Relaxed structures from a DFT study of interstitial H in amorphous Ga-Zn oxide (Ga:Zn = 1:2)

They can include metastable forms and reference structures, such as a clean host or a free molecule. Learned potentials proposed many of the starting structures, and made any amorphous part.

A periodic cell (Ga24O84Zn48), relaxed in r2SCAN:
156
Lattice="12.6194 0 0 0 12.6194 0 0 0 12.6194" pbc="T T T"
O 2.988 12.575 0.015
Zn 11.404 10.282 0.24
Zn 1.943 1.649 0.341
O 3.099 3.2 0.263
O 1.626 8.447 0.279
Ga 9.814 0.645 0.39
Zn 3.496 7.507 0.384
O 6.643 9.369 0.352
Ga 2.357 10.777 0.352
O 8.242 12.287 0.42
Zn 8.528 10.174 0.557
Zn 4.653 0.492 0.988
O 11.967 3.653 1.104
O 2.307 5.985 1.081
Zn 7.176 7.591 1.061
Ga 5.093 9.809 1.31
O 9.19 8.003 1.41
Ga 6.021 3.573 1.496
O 11.823 6.909 1.638
Ga 1.023 7.204 1.571
Ga 3.096 4.456 1.655
O 0.829 1.104 1.804
O 4.884 4.977 1.929
O 11.788 9.646 1.945
O 10.253 1.419 1.989
O 5.358 1.948 2.005
O 4.385 8.278 2.044
Ga 11.972 2.111 2.124
O 5.306 11.478 2.099
Zn 11.386 5.119 2.231
O 2.101 10.803 2.158
Ga 10.726 8.223 2.412
Zn 7.218 11.98 2.385
O 7.475 3.759 2.589
O 8.311 10.366 2.55
O 7.129 6.853 2.791
Zn 0.771 9.712 3.017
Zn 1.625 12.509 3.039
O 2.778 3.556 3.201
Zn 5.279 6.192 3.389
O 1.498 7.674 3.359
O 8.024 0.595 3.506
Zn 4.199 2.272 3.545
Ga 7.997 5.306 3.461
O 9.807 5.303 3.465
Zn 8.049 8.586 3.477
O 3.366 0.567 3.777
Ga 9.783 1.124 3.833
O 0.004 5.14 3.818
Zn 3.424 8.375 3.808
Zn 7.356 2.316 3.915
O 11.882 2.477 3.911
Zn 4.262 11.466 3.91
Zn 1.018 3.502 3.994
Zn 9.556 10.77 4.027
O 10.034 8.721 4.07
O 10.717 12.241 4.238
Zn 10.735 3.97 4.556
Ga 0.706 6.557 4.763
O 6.664 8.889 4.755
O 3.319 10.032 4.811
O 9.182 2.548 4.94
O 6.698 5.377 4.853
O 4.422 7.065 4.913
O 0.347 9.675 4.851
O 5.714 2.276 5.028
O 1.216 12.141 4.98
O 5.764 11.834 5.157
Zn 2.313 1.026 5.45
Zn 11.35 8.972 5.581
Zn 11.986 12.234 5.64
O 1.627 2.785 5.701
Zn 6.272 7.226 5.677
Ga 1.759 10.393 5.733
Ga 6.787 10.414 5.724
O 8.593 10.774 5.802
O 1.976 5.82 5.877
O 12.021 7.206 5.934
Ga 5.479 0.758 6.098
Zn 6.126 3.942 6.056
Zn 2.751 4.181 6.336
O 11.12 4.034 6.487
Zn 3.319 7.029 6.596
O 3.743 0.899 6.796
Zn 12.59 2.772 6.786
Zn 9.35 3.205 6.857
O 11.254 10.546 6.884
O 12.077 0.953 6.998
Zn 11.293 5.87 7.071
O 2.059 8.505 7.144
O 4.442 3.818 7.175
O 7.63 4.049 7.3
O 7.241 7.177 7.367
Ga 9.471 10.694 7.408
O 6.325 10.042 7.475
O 1.674 11.019 7.527
O 6.232 0.655 7.785
Ga 7.924 5.643 8.144
Zn 2.899 12.342 8.094
Zn 3.967 2.284 8.328
O 9.752 5.806 8.35
O 4.189 6.596 8.264
Zn 10.87 0.676 8.401
O 1.072 3.211 8.426
Ga 0.791 7.914 8.405
Ga 7.268 8.743 8.373
Zn 12.51 10.915 8.387
Zn 7.969 0.886 8.471
O 0.067 6.237 8.531
O 9.057 9.232 8.51
O 9.319 12.156 8.471
O 9.582 2.202 8.583
Zn 2.95 9.634 8.561
Zn 5.817 11.514 8.639
Zn 5.041 4.952 8.69
O 3.961 11.107 9.309
Ga 0.757 4.739 9.384
O 12.288 9.171 9.365
O 2.901 1.092 9.493
Zn 1.005 1.616 9.493
O 12.397 12.528 9.556
O 6.727 5.523 9.663
O 2.098 8.317 9.793
O 6.297 8.544 9.919
Zn 10.355 8.903 9.924
O 4.711 3.329 9.952
Ga 10.5 5.5 10.018
Zn 3.288 6.81 9.955
Ga 9.196 2.606 10.337
O 2.255 5.189 10.289
O 6.68 11.271 10.314
O 7.527 1.744 10.36
O 11.883 4.336 10.404
O 9.207 4.373 10.766
Ga 6.168 6.968 10.763
O 10.601 7.127 10.78
Zn 3.807 12.52 10.809
Ga 5.906 2.433 11.025
Zn 0.9 8.994 11.139
Zn 3.277 3.947 11.192
Zn 5.665 9.925 11.169
Ga 12.547 12.497 11.402
O 0.584 1.638 11.482
O 4.509 6.793 11.501
Zn 7.205 12.605 11.469
Zn 7.612 4.89 11.567
O 5.346 0.827 11.719
O 10.194 1.885 11.672
O 9.905 9.6 11.822
O 0.844 10.873 11.826
Zn 11.803 3.101 11.899
O 7.567 6.748 12.004
O 6.443 3.622 12.325
Zn 9.609 7.597 12.254
O 4.014 10.012 12.387
O 11.21 12.158 12.572
